Relaxed structures from a DFT study of the etch step *TiF2 + *O + HF(g) + HF(g) → *TiF2-F + *O-H + HF(g) (HF splitting its H-F bond over TiF2 and O, with a second HF as the proton's relay) on fluorinated rutile TiO2(110), with 5.2 terminal F and 5.2 bridging F per nm²

They can include metastable forms and reference structures, such as a clean host or a free molecule. Learned potentials proposed many of the starting structures, and made any amorphous part.

A slab (F14H14O72Ti36), relaxed in r2SCAN+rVV10 with the first 54 atoms held:
136
Lattice="10.9719 0 0 3.3121 10.4601 0 0 0 27.5" pbc="T T F"
H 0.694 0.504 6
H 3.074 2.247 6
H 5.455 3.991 6
H 7.835 5.734 6
H 10.216 7.477 6
H 12.597 9.221 6
H 6.2 1.511 6.433
O 2.484 1.582 6.391
O 4.865 3.325 6.391
H 8.581 3.255 6.433
H 10.962 4.998 6.433
O 7.245 5.068 6.391
H 2.371 6.741 6.433
O 9.626 6.812 6.391
H 4.751 8.485 6.433
O 12.007 8.555 6.391
H 7.132 10.228 6.433
O 3.415 10.299 6.391
O 6.676 0.872 7.001
O 9.057 2.615 7.001
O 11.438 4.358 7.001
O 2.846 6.102 7.001
O 5.227 7.845 7.001
O 7.608 9.588 7.001
Ti 0 0 8.27
Ti 5.486 0 8.27
O 9.032 0.152 8.27
O 4.321 1.591 8.27
Ti 2.381 1.743 8.27
Ti 7.867 1.743 8.27
O 11.413 1.895 8.27
O 6.701 3.335 8.27
Ti 4.761 3.487 8.27
Ti 10.247 3.487 8.27
O 2.821 3.639 8.27
O 9.082 5.078 8.27
Ti 1.656 5.23 8.27
Ti 7.142 5.23 8.27
O 5.202 5.382 8.27
O 11.463 6.821 8.27
Ti 4.037 6.973 8.27
Ti 9.523 6.973 8.27
O 7.583 7.125 8.27
O 2.871 8.565 8.27
Ti 6.417 8.717 8.27
Ti 11.903 8.717 8.27
O 9.963 8.869 8.27
O 5.252 10.308 8.27
O 6.676 0.872 9.538
O 9.057 2.615 9.538
O 11.438 4.358 9.538
O 2.846 6.102 9.538
O 5.227 7.845 9.538
O 7.608 9.588 9.538
O 2.399 1.735 10.281
O 4.784 3.48 10.28
O 7.163 5.222 10.281
O 9.547 6.967 10.281
O 11.927 8.712 10.279
O 3.335 10.453 10.28
O 8.619 0.724 11.537
Ti 1.178 0.841 11.545
Ti 6.675 0.862 11.496
O 4.758 0.999 11.536
O 11.001 2.468 11.529
Ti 9.067 2.597 11.504
O 7.141 2.743 11.542
O 2.408 4.211 11.536
Ti 11.436 4.349 11.504
O 9.52 4.487 11.538
O 4.789 5.954 11.531
Ti 2.852 6.085 11.498
O 11.902 6.23 11.541
O 7.17 7.697 11.532
Ti 5.228 7.833 11.501
O 3.312 7.976 11.539
O 9.55 9.44 11.531
Ti 7.615 9.57 11.5
O 5.69 9.717 11.541
Ti 3.553 2.583 11.59
Ti 5.932 4.322 11.564
Ti 8.304 6.061 11.583
Ti 10.677 7.799 11.582
Ti 13.055 9.541 11.563
O 2.398 1.732 12.818
O 4.779 3.473 12.818
O 7.159 5.221 12.822
O 9.539 6.961 12.824
O 11.924 8.702 12.818
O 3.33 10.458 12.827
O 6.676 0.856 13.512
O 9.082 2.617 13.521
O 11.441 4.35 13.523
O 2.865 6.099 13.516
O 5.242 7.833 13.52
O 7.624 9.577 13.52
O 9.021 0.159 14.74
Ti 7.933 1.66 14.682
Ti 1.718 5.154 14.697
Ti 4.11 6.881 14.72
Ti 6.487 8.63 14.708
Ti 8.86 10.382 14.721
O 4.354 1.553 14.808
O 11.414 1.923 14.767
O 6.739 3.296 14.804
Ti 10.312 3.412 14.752
O 2.823 3.653 14.763
O 9.119 5.041 14.832
O 5.196 5.394 14.764
O 11.497 6.785 14.813
O 7.583 7.141 14.769
O 2.911 8.536 14.811
O 9.962 8.886 14.773
O 5.281 10.271 14.799
Ti 3.374 10.38 14.821
Ti 2.43 1.685 14.903
Ti 4.817 3.413 14.907
Ti 7.204 5.155 14.919
Ti 9.58 6.907 14.931
Ti 11.955 8.656 14.908
F 6.703 0.856 16.008
F 9.074 2.542 16.006
F 11.497 4.335 16.013
F 2.868 6.086 16.013
F 5.249 7.827 16.018
F 7.622 9.572 16.019
F 10.926 0.102 16.627
F 2.36 1.763 16.655
F 4.745 3.521 16.654
F 7.079 5.292 16.654
F 9.495 7.047 16.667
F 11.894 8.765 16.657
H 10.891 1.296 17.767
F 9.592 4.298 17.964
H 10.005 3.492 18.199
F 10.853 2.027 18.359

A slab (F14H14O72Ti36), relaxed in r2SCAN+rVV10 with the first 54 atoms held:
136
Lattice="10.9719 0 0 3.3121 10.4601 0 0 0 27.5" pbc="T T F"
H 0.694 0.504 6
H 3.074 2.247 6
H 5.455 3.991 6
H 7.835 5.734 6
H 10.216 7.477 6
H 12.597 9.221 6
H 6.2 1.511 6.433
O 2.484 1.582 6.391
O 4.865 3.325 6.391
H 8.581 3.255 6.433
H 10.962 4.998 6.433
O 7.245 5.068 6.391
H 2.371 6.741 6.433
O 9.626 6.812 6.391
H 4.751 8.485 6.433
O 12.007 8.555 6.391
H 7.132 10.228 6.433
O 3.415 10.299 6.391
O 6.676 0.872 7.001
O 9.057 2.615 7.001
O 11.438 4.358 7.001
O 2.846 6.102 7.001
O 5.227 7.845 7.001
O 7.608 9.588 7.001
Ti 0 0 8.27
Ti 5.486 0 8.27
O 9.032 0.152 8.27
O 4.321 1.591 8.27
Ti 2.381 1.743 8.27
Ti 7.867 1.743 8.27
O 11.413 1.895 8.27
O 6.701 3.335 8.27
Ti 4.761 3.487 8.27
Ti 10.247 3.487 8.27
O 2.821 3.639 8.27
O 9.082 5.078 8.27
Ti 1.656 5.23 8.27
Ti 7.142 5.23 8.27
O 5.202 5.382 8.27
O 11.463 6.821 8.27
Ti 4.037 6.973 8.27
Ti 9.523 6.973 8.27
O 7.583 7.125 8.27
O 2.871 8.565 8.27
Ti 6.417 8.717 8.27
Ti 11.903 8.717 8.27
O 9.963 8.869 8.27
O 5.252 10.308 8.27
O 6.676 0.872 9.538
O 9.057 2.615 9.538
O 11.438 4.358 9.538
O 2.846 6.102 9.538
O 5.227 7.845 9.538
O 7.608 9.588 9.538
O 2.408 1.733 10.281
O 4.79 3.476 10.279
O 7.168 5.219 10.279
O 9.547 6.96 10.281
O 11.93 8.706 10.279
O 3.337 10.448 10.28
O 8.621 0.722 11.529
Ti 6.68 0.849 11.495
O 4.761 0.997 11.546
O 11.002 2.463 11.521
Ti 9.061 2.598 11.505
O 2.41 4.208 11.528
Ti 11.442 4.331 11.505
O 9.524 4.484 11.545
O 4.793 5.951 11.524
Ti 2.849 6.083 11.497
Ti 8.316 6.065 11.548
O 7.171 7.693 11.526
Ti 5.231 7.822 11.5
O 3.312 7.97 11.546
O 9.551 9.437 11.522
Ti 7.61 9.57 11.5
O 5.693 9.712 11.547
Ti 1.163 0.823 11.581
Ti 3.534 2.562 11.583
O 7.143 2.741 11.551
Ti 5.914 4.305 11.562
O 11.904 6.226 11.552
Ti 10.695 7.806 11.586
Ti 13.072 9.548 11.567
O 2.392 1.736 12.823
O 4.773 3.485 12.818
O 7.164 5.223 12.824
O 9.535 6.968 12.817
O 11.916 8.711 12.818
O 3.328 10.453 12.821
O 6.695 0.837 13.512
O 9.105 2.591 13.523
O 11.458 4.313 13.527
O 2.883 6.075 13.517
O 5.251 7.817 13.522
O 7.634 9.562 13.521
Ti 7.939 1.653 14.683
Ti 1.724 5.144 14.695
Ti 4.101 6.894 14.723
Ti 6.486 8.631 14.708
Ti 8.867 10.374 14.723
O 9.041 0.159 14.784
O 4.365 1.545 14.791
O 11.416 1.899 14.819
O 6.738 3.289 14.759
Ti 10.325 3.393 14.764
O 2.825 3.641 14.793
O 9.127 5.033 14.786
Ti 7.2 5.148 14.828
O 5.215 5.391 14.798
O 11.505 6.778 14.778
O 7.582 7.128 14.782
O 2.913 8.511 14.788
O 9.967 8.877 14.784
O 5.296 10.261 14.79
Ti 2.447 1.666 14.93
Ti 4.82 3.414 14.907
Ti 9.582 6.894 14.896
Ti 11.96 8.641 14.905
Ti 3.375 10.381 14.922
F 6.7 0.858 16.007
F 9.019 2.612 16.006
F 11.462 4.386 16.012
F 2.866 6.079 16.014
F 5.249 7.829 16.021
F 7.629 9.565 16.02
F 7.212 5.182 16.644
F 9.52 6.981 16.649
F 2.424 1.717 16.674
F 4.791 3.481 16.658
F 11.91 8.714 16.655
F 3.333 10.41 16.666
H 8.359 4.82 17.789
F 10.808 2.642 17.982
H 10.178 3.294 18.215
F 9.06 4.569 18.366

A slab (F14H14O72Ti36), relaxed in r2SCAN+rVV10 with the first 54 atoms held:
136
Lattice="10.9719 0 0 3.3121 10.4601 0 0 0 27.5" pbc="T T F"
H 0.694 0.504 6
H 3.074 2.247 6
H 5.455 3.991 6
H 7.835 5.734 6
H 10.216 7.477 6
H 12.597 9.221 6
H 6.2 1.511 6.433
O 2.484 1.582 6.391
O 4.865 3.325 6.391
H 8.581 3.255 6.433
H 10.962 4.998 6.433
O 7.245 5.068 6.391
H 2.371 6.741 6.433
O 9.626 6.812 6.391
H 4.751 8.485 6.433
O 12.007 8.555 6.391
H 7.132 10.228 6.433
O 3.415 10.299 6.391
O 6.676 0.872 7.001
O 9.057 2.615 7.001
O 11.438 4.358 7.001
O 2.846 6.102 7.001
O 5.227 7.845 7.001
O 7.608 9.588 7.001
Ti 0 0 8.27
Ti 5.486 0 8.27
O 9.032 0.152 8.27
O 4.321 1.591 8.27
Ti 2.381 1.743 8.27
Ti 7.867 1.743 8.27
O 11.413 1.895 8.27
O 6.701 3.335 8.27
Ti 4.761 3.487 8.27
Ti 10.247 3.487 8.27
O 2.821 3.639 8.27
O 9.082 5.078 8.27
Ti 1.656 5.23 8.27
Ti 7.142 5.23 8.27
O 5.202 5.382 8.27
O 11.463 6.821 8.27
Ti 4.037 6.973 8.27
Ti 9.523 6.973 8.27
O 7.583 7.125 8.27
O 2.871 8.565 8.27
Ti 6.417 8.717 8.27
Ti 11.903 8.717 8.27
O 9.963 8.869 8.27
O 5.252 10.308 8.27
O 6.676 0.872 9.538
O 9.057 2.615 9.538
O 11.438 4.358 9.538
O 2.846 6.102 9.538
O 5.227 7.845 9.538
O 7.608 9.588 9.538
O 2.409 1.734 10.28
O 4.79 3.476 10.278
O 7.169 5.22 10.278
O 9.546 6.96 10.281
O 11.931 8.706 10.279
O 3.337 10.448 10.28
O 8.621 0.722 11.53
Ti 6.678 0.847 11.494
O 4.761 0.996 11.545
O 11.002 2.463 11.52
Ti 9.059 2.597 11.507
O 2.41 4.208 11.53
Ti 11.44 4.329 11.506
O 9.524 4.484 11.545
O 4.794 5.951 11.524
Ti 2.846 6.082 11.496
Ti 8.316 6.065 11.542
O 7.171 7.693 11.527
Ti 5.23 7.818 11.501
O 3.313 7.97 11.546
O 9.551 9.437 11.522
Ti 7.608 9.569 11.5
O 5.693 9.713 11.547
Ti 1.161 0.821 11.585
Ti 3.532 2.561 11.579
O 7.143 2.741 11.552
Ti 5.912 4.303 11.565
O 11.903 6.226 11.553
Ti 10.694 7.805 11.592
Ti 13.071 9.546 11.563
O 2.392 1.735 12.824
O 4.774 3.485 12.818
O 7.163 5.224 12.823
O 9.536 6.968 12.818
O 11.916 8.711 12.818
O 3.329 10.453 12.822
O 6.692 0.834 13.511
O 9.109 2.594 13.524
O 11.454 4.309 13.527
O 2.885 6.079 13.515
O 5.25 7.816 13.523
O 7.635 9.564 13.521
Ti 7.938 1.654 14.672
Ti 1.724 5.143 14.681
Ti 4.102 6.891 14.731
Ti 6.486 8.631 14.704
Ti 8.867 10.373 14.728
O 9.041 0.159 14.782
O 4.365 1.545 14.792
O 11.416 1.9 14.824
O 6.737 3.289 14.757
Ti 10.326 3.391 14.78
O 2.825 3.641 14.789
O 9.126 5.032 14.787
Ti 7.203 5.148 14.823
O 5.214 5.392 14.798
O 11.505 6.779 14.777
O 7.584 7.128 14.782
O 2.912 8.512 14.79
O 9.966 8.876 14.789
O 5.295 10.262 14.794
Ti 2.448 1.666 14.93
Ti 4.82 3.414 14.907
Ti 9.583 6.894 14.9
Ti 11.961 8.641 14.906
Ti 3.374 10.379 14.923
F 6.702 0.862 16.006
F 9.012 2.609 16.006
F 11.467 4.395 16.009
F 2.864 6.077 16.012
F 5.251 7.829 16.022
F 7.627 9.564 16.02
F 7.208 5.183 16.641
F 2.426 1.721 16.674
F 4.791 3.483 16.658
F 9.524 6.969 16.653
F 11.908 8.715 16.655
F 3.33 10.411 16.667
H 8.351 4.826 17.781
F 10.82 2.685 17.939
H 10.181 3.32 18.193
F 9.049 4.579 18.363

A slab (F13H13O72Ti36), relaxed in r2SCAN+rVV10 with the first 54 atoms held:
134
Lattice="10.9719 0 0 3.3121 10.4601 0 0 0 27.5" pbc="T T F"
H 0.694 0.504 6
H 3.074 2.247 6
H 5.455 3.991 6
H 7.835 5.734 6
H 10.216 7.477 6
H 12.597 9.221 6
H 6.2 1.511 6.433
O 2.484 1.582 6.391
O 4.865 3.325 6.391
H 8.581 3.255 6.433
H 10.962 4.998 6.433
O 7.245 5.068 6.391
H 2.371 6.741 6.433
O 9.626 6.812 6.391
H 4.751 8.485 6.433
O 12.007 8.555 6.391
H 7.132 10.228 6.433
O 3.415 10.299 6.391
O 6.676 0.872 7.001
O 9.057 2.615 7.001
O 11.438 4.358 7.001
O 2.846 6.102 7.001
O 5.227 7.845 7.001
O 7.608 9.588 7.001
Ti 0 0 8.27
Ti 5.486 0 8.27
O 9.032 0.152 8.27
O 4.321 1.591 8.27
Ti 2.381 1.743 8.27
Ti 7.867 1.743 8.27
O 11.413 1.895 8.27
O 6.701 3.335 8.27
Ti 4.761 3.487 8.27
Ti 10.247 3.487 8.27
O 2.821 3.639 8.27
O 9.082 5.078 8.27
Ti 1.656 5.23 8.27
Ti 7.142 5.23 8.27
O 5.202 5.382 8.27
O 11.463 6.821 8.27
Ti 4.037 6.973 8.27
Ti 9.523 6.973 8.27
O 7.583 7.125 8.27
O 2.871 8.565 8.27
Ti 6.417 8.717 8.27
Ti 11.903 8.717 8.27
O 9.963 8.869 8.27
O 5.252 10.308 8.27
O 6.676 0.872 9.538
O 9.057 2.615 9.538
O 11.438 4.358 9.538
O 2.846 6.102 9.538
O 5.227 7.845 9.538
O 7.608 9.588 9.538
O 2.4 1.744 10.279
O 4.759 3.497 10.287
O 7.16 5.239 10.297
O 9.534 6.971 10.296
O 11.923 8.713 10.284
O 3.335 10.449 10.278
Ti 1.222 0.857 11.422
O 8.618 0.71 11.508
Ti 6.703 0.892 11.527
O 4.753 1.013 11.531
O 11.016 2.465 11.527
Ti 3.68 2.671 11.545
O 7.12 2.756 11.496
Ti 11.469 4.331 11.491
O 9.529 4.502 11.548
Ti 2.844 6.126 11.53
Ti 8.363 6.108 11.535
O 11.904 6.246 11.508
Ti 5.245 7.842 11.523
O 3.307 7.983 11.541
O 9.553 9.446 11.547
Ti 13.016 9.546 11.531
Ti 7.644 9.593 11.531
O 5.686 9.73 11.53
Ti 9.08 2.628 11.576
O 2.4 4.207 11.579
Ti 6.016 4.39 11.639
O 4.784 5.96 11.557
O 7.17 7.705 11.554
Ti 10.704 7.813 11.659
O 2.406 1.71 12.819
O 4.79 3.465 12.833
O 7.157 5.224 12.837
O 9.546 6.976 12.838
O 11.939 8.701 12.831
O 3.346 10.45 12.817
O 8.965 2.568 13.441
O 6.711 0.917 13.529
O 11.39 4.456 13.509
O 5.224 7.87 13.53
O 7.624 9.628 13.527
O 2.805 6.111 13.553
H 10.467 4.442 13.862
Ti 2.414 1.704 14.64
Ti 3.336 10.451 14.637
Ti 8.035 1.834 14.719
Ti 4.109 6.9 14.731
Ti 6.493 8.704 14.728
Ti 8.939 10.448 14.74
O 9.05 0.17 14.797
O 11.453 1.876 14.777
O 2.807 3.673 14.757
Ti 1.667 5.168 14.766
O 9.083 5.159 14.829
O 5.164 5.409 14.774
O 7.563 7.192 14.796
O 9.988 8.931 14.791
O 4.329 1.593 14.885
O 6.741 3.32 14.891
Ti 7.261 5.211 14.943
O 11.496 6.799 14.917
O 2.908 8.577 14.894
O 5.284 10.298 14.871
Ti 4.808 3.446 14.987
Ti 9.562 6.934 14.993
Ti 11.976 8.709 15.019
F 6.709 0.88 16.034
F 2.855 6.084 16.044
F 5.245 7.838 16.025
F 7.645 9.602 16.024
F 9.234 2.509 16.17
F 11.547 4.202 16.16
F 10.864 0.488 16.743
F 2.011 2.036 16.721
Ti 11.129 2.342 16.682
F 4.689 3.578 16.727
F 7.084 5.318 16.689
F 9.467 7.094 16.737
F 11.884 8.794 16.763
F 10.879 2.709 18.368

A slab (F13H13O72Ti36), relaxed in r2SCAN+rVV10 with the first 54 atoms held:
134
Lattice="10.9719 0 0 3.3121 10.4601 0 0 0 27.5" pbc="T T F"
H 0.694 0.504 6
H 3.074 2.247 6
H 5.455 3.991 6
H 7.835 5.734 6
H 10.216 7.477 6
H 12.597 9.221 6
H 6.2 1.511 6.433
O 2.484 1.582 6.391
O 4.865 3.325 6.391
H 8.581 3.255 6.433
H 10.962 4.998 6.433
O 7.245 5.068 6.391
H 2.371 6.741 6.433
O 9.626 6.812 6.391
H 4.751 8.485 6.433
O 12.007 8.555 6.391
H 7.132 10.228 6.433
O 3.415 10.299 6.391
O 6.676 0.872 7.001
O 9.057 2.615 7.001
O 11.438 4.358 7.001
O 2.846 6.102 7.001
O 5.227 7.845 7.001
O 7.608 9.588 7.001
Ti 0 0 8.27
Ti 5.486 0 8.27
O 9.032 0.152 8.27
O 4.321 1.591 8.27
Ti 2.381 1.743 8.27
Ti 7.867 1.743 8.27
O 11.413 1.895 8.27
O 6.701 3.335 8.27
Ti 4.761 3.487 8.27
Ti 10.247 3.487 8.27
O 2.821 3.639 8.27
O 9.082 5.078 8.27
Ti 1.656 5.23 8.27
Ti 7.142 5.23 8.27
O 5.202 5.382 8.27
O 11.463 6.821 8.27
Ti 4.037 6.973 8.27
Ti 9.523 6.973 8.27
O 7.583 7.125 8.27
O 2.871 8.565 8.27
Ti 6.417 8.717 8.27
Ti 11.903 8.717 8.27
O 9.963 8.869 8.27
O 5.252 10.308 8.27
O 6.676 0.872 9.538
O 9.057 2.615 9.538
O 11.438 4.358 9.538
O 2.846 6.102 9.538
O 5.227 7.845 9.538
O 7.608 9.588 9.538
O 2.402 1.73 10.278
O 4.777 3.481 10.284
O 7.159 5.232 10.296
O 9.527 6.972 10.297
O 11.912 8.735 10.287
O 3.322 10.454 10.279
Ti 1.216 0.848 11.422
Ti 6.661 0.896 11.531
O 4.755 1.01 11.541
O 11.001 2.453 11.527
Ti 9.086 2.585 11.49
Ti 3.653 2.687 11.53
O 7.127 2.749 11.507
O 2.426 4.209 11.508
O 9.509 4.487 11.547
O 4.787 5.957 11.547
Ti 2.832 6.09 11.528
Ti 8.336 6.084 11.536
O 11.9 6.255 11.496
Ti 5.22 7.826 11.531
O 3.303 7.986 11.531
Ti 13.022 9.518 11.545
Ti 7.624 9.57 11.523
O 5.683 9.727 11.53
O 8.629 0.734 11.579
Ti 11.432 4.345 11.576
O 7.167 7.702 11.554
Ti 10.682 7.803 11.639
O 9.55 9.45 11.557
Ti 5.999 4.374 11.658
O 2.395 1.719 12.816
O 4.782 3.46 12.831
O 7.148 5.221 12.838
O 9.539 6.969 12.837
O 11.93 8.694 12.832
O 3.351 10.437 12.819
O 11.522 4.441 13.442
O 8.99 2.7 13.509
O 2.806 6.09 13.53
O 5.196 7.85 13.528
O 7.598 9.608 13.529
O 6.692 0.923 13.553
H 9.281 3.575 13.861
Ti 2.396 1.727 14.637
Ti 3.353 10.427 14.64
Ti 12.504 5.106 14.719
Ti 4.019 6.845 14.741
Ti 6.42 8.65 14.728
Ti 8.859 10.378 14.731
O 9.017 0.186 14.756
Ti 7.936 1.723 14.767
O 11.432 1.862 14.777
O 2.812 3.637 14.797
O 9.018 5.111 14.829
O 5.149 5.388 14.791
O 7.539 7.174 14.796
O 9.963 8.923 14.773
O 4.312 1.569 14.894
O 6.726 3.306 14.918
O 11.479 6.789 14.891
Ti 9.519 6.864 14.942
O 2.881 8.568 14.886
O 5.266 10.284 14.871
Ti 4.761 3.425 15.019
Ti 7.181 5.191 14.996
Ti 11.942 8.67 14.987
F 6.703 0.868 16.044
F 2.841 6.083 16.035
F 5.216 7.823 16.025
F 7.622 9.579 16.024
F 9.186 2.473 16.16
F 11.499 4.167 16.17
F 10.817 0.45 16.721
F 1.962 2.003 16.743
Ti 11.087 2.31 16.682
F 7.058 5.329 16.739
F 9.47 7.067 16.688
F 11.851 8.824 16.727
F 4.707 3.538 16.763
F 10.813 2.659 18.368

A slab (F13H13O72Ti36), relaxed in r2SCAN+rVV10 with the first 54 atoms held:
134
Lattice="10.9719 0 0 3.3121 10.4601 0 0 0 27.5" pbc="T T F"
H 0.694 0.504 6
H 3.074 2.247 6
H 5.455 3.991 6
H 7.836 5.734 6
H 10.216 7.477 6
H 12.597 9.221 6
H 6.2 1.511 6.433
O 2.484 1.582 6.391
O 4.865 3.325 6.391
H 8.581 3.255 6.433
H 10.962 4.998 6.433
O 7.245 5.068 6.391
H 2.371 6.741 6.433
O 9.626 6.812 6.391
H 4.751 8.485 6.433
O 12.007 8.555 6.391
H 7.132 10.228 6.433
O 3.415 10.298 6.391
O 6.676 0.872 7.001
O 9.057 2.615 7.001
O 11.438 4.358 7.001
O 2.846 6.102 7.001
O 5.227 7.845 7.001
O 7.608 9.588 7.001
Ti 0 0 8.27
Ti 5.486 0 8.27
O 9.032 0.152 8.27
O 4.321 1.591 8.27
Ti 2.381 1.743 8.27
Ti 7.867 1.743 8.27
O 11.413 1.895 8.27
O 6.701 3.335 8.27
Ti 4.761 3.487 8.27
Ti 10.247 3.487 8.27
O 2.822 3.639 8.27
O 9.082 5.078 8.27
Ti 1.656 5.23 8.27
Ti 7.142 5.23 8.27
O 5.202 5.382 8.27
O 11.463 6.821 8.27
Ti 4.037 6.974 8.27
Ti 9.523 6.973 8.27
O 7.583 7.125 8.27
O 2.871 8.565 8.27
Ti 6.417 8.717 8.27
Ti 11.903 8.717 8.27
O 9.964 8.869 8.27
O 5.252 10.308 8.27
O 6.676 0.872 9.538
O 9.057 2.615 9.538
O 11.438 4.358 9.538
O 2.846 6.102 9.538
O 5.227 7.845 9.538
O 7.608 9.588 9.538
O 2.387 1.749 10.283
O 4.781 3.492 10.294
O 7.154 5.226 10.292
O 9.541 6.963 10.283
O 11.926 8.721 10.282
O 3.319 10.459 10.279
Ti 9.063 2.618 11.443
Ti 1.28 0.922 11.545
O 4.743 1.011 11.504
O 10.998 2.468 11.537
O 7.156 2.764 11.547
O 9.514 4.491 11.53
O 4.786 5.962 11.547
Ti 2.85 6.104 11.507
O 11.898 6.239 11.533
O 7.169 7.701 11.545
Ti 10.653 7.805 11.54
Ti 5.248 7.857 11.53
O 3.303 7.988 11.529
O 9.55 9.43 11.504
Ti 7.637 9.595 11.527
Ti 13.119 9.579 11.453
O 5.684 9.728 11.525
O 8.64 0.738 11.589
Ti 6.683 0.89 11.589
Ti 3.63 2.637 11.623
O 2.404 4.217 11.556
Ti 5.962 4.377 11.553
Ti 11.443 4.354 11.551
Ti 8.318 6.079 11.633
O 2.403 1.725 12.824
O 4.775 3.48 12.831
O 7.158 5.232 12.833
O 9.553 6.954 12.821
O 11.928 8.695 12.823
O 3.343 10.438 12.821
O 6.593 0.807 13.452
F 9.136 2.699 13.472
O 11.406 4.364 13.546
O 2.847 6.133 13.52
O 5.232 7.88 13.526
O 7.634 9.626 13.52
H 8.586 0.669 13.903
O 9.016 0.186 14.624
O 11.397 1.945 14.745
Ti 1.724 5.162 14.672
Ti 11.924 8.618 14.688
Ti 6.56 8.696 14.71
Ti 3.405 10.399 14.681
Ti 5.658 0.085 14.753
O 2.779 3.661 14.761
O 5.176 5.443 14.785
Ti 4.128 6.935 14.751
O 7.603 7.176 14.77
O 9.958 8.865 14.775
O 4.345 1.568 14.876
O 6.67 3.392 14.862
Ti 10.256 3.42 14.851
O 9.123 5.03 14.863
O 11.486 6.809 14.863
O 2.885 8.573 14.866
O 5.262 10.31 14.855
Ti 2.425 1.738 14.965
Ti 4.868 3.449 14.955
Ti 7.188 5.122 14.954
Ti 9.534 6.972 14.982
F 11.447 4.335 16.04
F 2.85 6.098 16.008
F 5.258 7.862 16.02
F 7.623 9.586 16.024
F 6.749 0.739 16.201
F 9.175 2.531 16.16
F 10.588 0.263 16.58
F 11.818 9.172 16.597
F 2.296 1.82 16.707
F 4.661 3.583 16.693
F 7.109 5.355 16.693
F 9.509 7.007 16.729
Ti 8.668 0.666 16.88
O 8.527 0.907 18.446

A slab (F13H13O72Ti36), relaxed in r2SCAN+rVV10 with the first 54 atoms held:
134
Lattice="10.9719 0 0 3.3121 10.4601 0 0 0 27.5" pbc="T T F"
H 0.694 0.504 6
H 3.074 2.247 6
H 5.455 3.991 6
H 7.835 5.734 6
H 10.216 7.477 6
H 12.597 9.221 6
H 6.2 1.511 6.433
O 2.484 1.582 6.391
O 4.865 3.325 6.391
H 8.581 3.255 6.433
H 10.962 4.998 6.433
O 7.245 5.068 6.391
H 2.371 6.741 6.433
O 9.626 6.812 6.391
H 4.751 8.485 6.433
O 12.007 8.555 6.391
H 7.132 10.228 6.433
O 3.415 10.299 6.391
O 6.676 0.872 7.001
O 9.057 2.615 7.001
O 11.438 4.358 7.001
O 2.846 6.102 7.001
O 5.227 7.845 7.001
O 7.608 9.588 7.001
Ti 0 0 8.27
Ti 5.486 0 8.27
O 9.032 0.152 8.27
O 4.321 1.591 8.27
Ti 2.381 1.743 8.27
Ti 7.867 1.743 8.27
O 11.413 1.895 8.27
O 6.701 3.335 8.27
Ti 4.761 3.487 8.27
Ti 10.247 3.487 8.27
O 2.821 3.639 8.27
O 9.082 5.078 8.27
Ti 1.656 5.23 8.27
Ti 7.142 5.23 8.27
O 5.202 5.382 8.27
O 11.463 6.821 8.27
Ti 4.037 6.973 8.27
Ti 9.523 6.973 8.27
O 7.583 7.125 8.27
O 2.871 8.565 8.27
Ti 6.417 8.717 8.27
Ti 11.903 8.717 8.27
O 9.963 8.869 8.27
O 5.252 10.308 8.27
O 6.676 0.872 9.538
O 9.057 2.615 9.538
O 11.438 4.358 9.538
O 2.846 6.102 9.538
O 5.227 7.845 9.538
O 7.608 9.588 9.538
O 0.016 0.004 10.277
O 2.391 1.743 10.276
O 4.794 3.488 10.281
O 7.156 5.222 10.289
O 9.544 6.971 10.288
O 11.912 8.7 10.281
Ti 1.212 0.861 11.505
Ti 6.69 0.857 11.474
O 4.753 1.005 11.513
O 2.408 4.218 11.55
Ti 5.955 4.329 11.527
O 9.52 4.492 11.521
O 4.801 5.959 11.531
Ti 2.866 6.09 11.474
O 7.172 7.699 11.536
Ti 5.229 7.842 11.503
Ti 10.761 7.844 11.528
O 3.311 7.984 11.513
O 9.547 9.434 11.53
Ti 7.622 9.589 11.503
O 5.689 9.724 11.529
O 8.616 0.73 11.55
O 11 2.471 11.551
Ti 3.579 2.608 11.614
Ti 9.081 2.626 11.584
O 7.137 2.746 11.561
Ti 11.43 4.343 11.585
Ti 8.343 6.107 11.562
O 11.904 6.237 11.561
Ti 13.114 9.593 11.614
O 2.402 1.734 12.807
O 4.761 3.491 12.805
O 7.203 5.219 12.84
O 9.531 6.924 12.84
O 11.915 8.73 12.805
O 3.332 10.448 12.806
O 6.612 0.849 13.483
O 2.9 6.165 13.483
O 5.221 7.851 13.512
O 7.616 9.605 13.512
O 9.082 2.664 13.569
O 11.396 4.358 13.57
Ti 7.875 1.782 14.543
Ti 12.596 5.247 14.543
O 9.019 0.2 14.732
O 11.401 1.926 14.745
O 6.652 3.332 14.727
O 2.793 3.675 14.733
O 11.493 6.878 14.726
O 7.578 7.148 14.719
Ti 6.481 8.643 14.667
Ti 5.462 0.065 14.752
O 4.332 1.579 14.796
Ti 7.022 5.199 14.811
O 5.168 5.42 14.779
Ti 3.996 7.022 14.751
Ti 9.596 7.093 14.811
O 2.894 8.56 14.796
O 9.951 8.923 14.78
O 5.271 10.298 14.773
Ti 2.401 1.708 14.869
Ti 4.695 3.52 14.917
Ti 11.908 8.796 14.917
Ti 3.355 10.438 14.869
O 9.168 4.974 15.18
Ti 10.396 3.296 15.426
F 6.651 0.869 15.982
F 2.868 6.134 15.982
F 5.252 7.858 16.01
F 7.6 9.578 16.01
F 8.718 2.533 16.082
F 11.63 4.666 16.082
H 9.026 5.172 16.133
F 10.946 0.033 16.622
F 2.371 1.789 16.622
F 7.123 5.291 16.599
F 9.489 7.017 16.6
F 4.735 3.509 16.666
F 11.906 8.759 16.667
F 10.745 2.821 17.073
